Relaxed structures: Li2VSe2

In Li2VSe2, the spins of the V atoms were started parallel, alternating in sign from one plane of V to the next, or absent. Indices refer to the conventional cell of the ordered crystal (P-4m2). The atoms, the lattice and the sizes of the moments relaxed in each state.

Li2VSe2 (P-4m2), spins ferromagnetic, relaxed in PBEsol (VASP):
{"group": "P-4m2", "cell": {"a": 4.161, "c": 5.924}, "sites": [["Li", "1a", 0, 0, 0], ["Li", "1d", 0, 0, 0.5], ["Se", "2g", 0, 0.5, 0.2646], ["V", "1c", 0.5, 0.5, 0.5]]}

Li2VSe2 (P-4m2), spins ferromagnetic, relaxed in LDA (Quantum ESPRESSO):
{"group": "P-4m2", "cell": {"a": 4.083, "c": 5.822}, "sites": [["Li", "1a", 0, 0, 0], ["Li", "1d", 0, 0, 0.5], ["Se", "2g", 0, 0.5, 0.262], ["V", "1c", 0.5, 0.5, 0.5]]}

Li2VSe2 (P-4m2), spins alternating (001) planes, relaxed in PBEsol (VASP):
{"group": "P-4m2", "cell": {"a": 4.168, "c": 5.912}, "sites": [["Li", "1a", 0, 0, 0], ["Li", "1d", 0, 0, 0.5], ["Se", "2g", 0, 0.5, 0.7346], ["V", "1c", 0.5, 0.5, 0.5]]}

Li2VSe2 (started in P-4m2), spins alternating (100) planes, relaxed in PBEsol (VASP):
{"group": "Pmm2", "cell": {"a": 4.106, "b": 4.139, "c": 5.97}, "sites": [["Li", "1a", 0, 0, 0.0005], ["Li", "1a", 0, 0, 0.5044], ["Se", "1b", 0, 0.5, 0.7365], ["Se", "1c", 0.5, 0, 0.2653], ["V", "1d", 0.5, 0.5, 0.4933]]}

Li2VSe2 (P-4m2), spins alternating (110) planes, relaxed in PBEsol (VASP):
{"group": "P-4m2", "cell": {"a": 4.128, "c": 5.934}, "sites": [["Li", "1a", 0, 0, 0], ["Li", "1d", 0, 0, 0.5], ["Se", "2g", 0, 0.5, 0.2646], ["V", "1c", 0.5, 0.5, 0.5]]}

Li2VSe2 (P-4m2), no spin, relaxed in PBEsol (VASP):
{"group": "P-4m2", "cell": {"a": 4.029, "c": 5.999}, "sites": [["Li", "1a", 0, 0, 0], ["Li", "1d", 0, 0, 0.5], ["Se", "2g", 0, 0.5, 0.2686], ["V", "1c", 0.5, 0.5, 0.5]]}

Li2VSe2 (P-4m2), no spin, relaxed in LDA (Quantum ESPRESSO):
{"group": "P-4m2", "cell": {"a": 3.973, "c": 5.894}, "sites": [["Li", "1a", 0, 0, 0], ["Li", "1d", 0, 0, 0.5], ["Se", "2g", 0, 0.5, 0.266], ["V", "1c", 0.5, 0.5, 0.5]]}
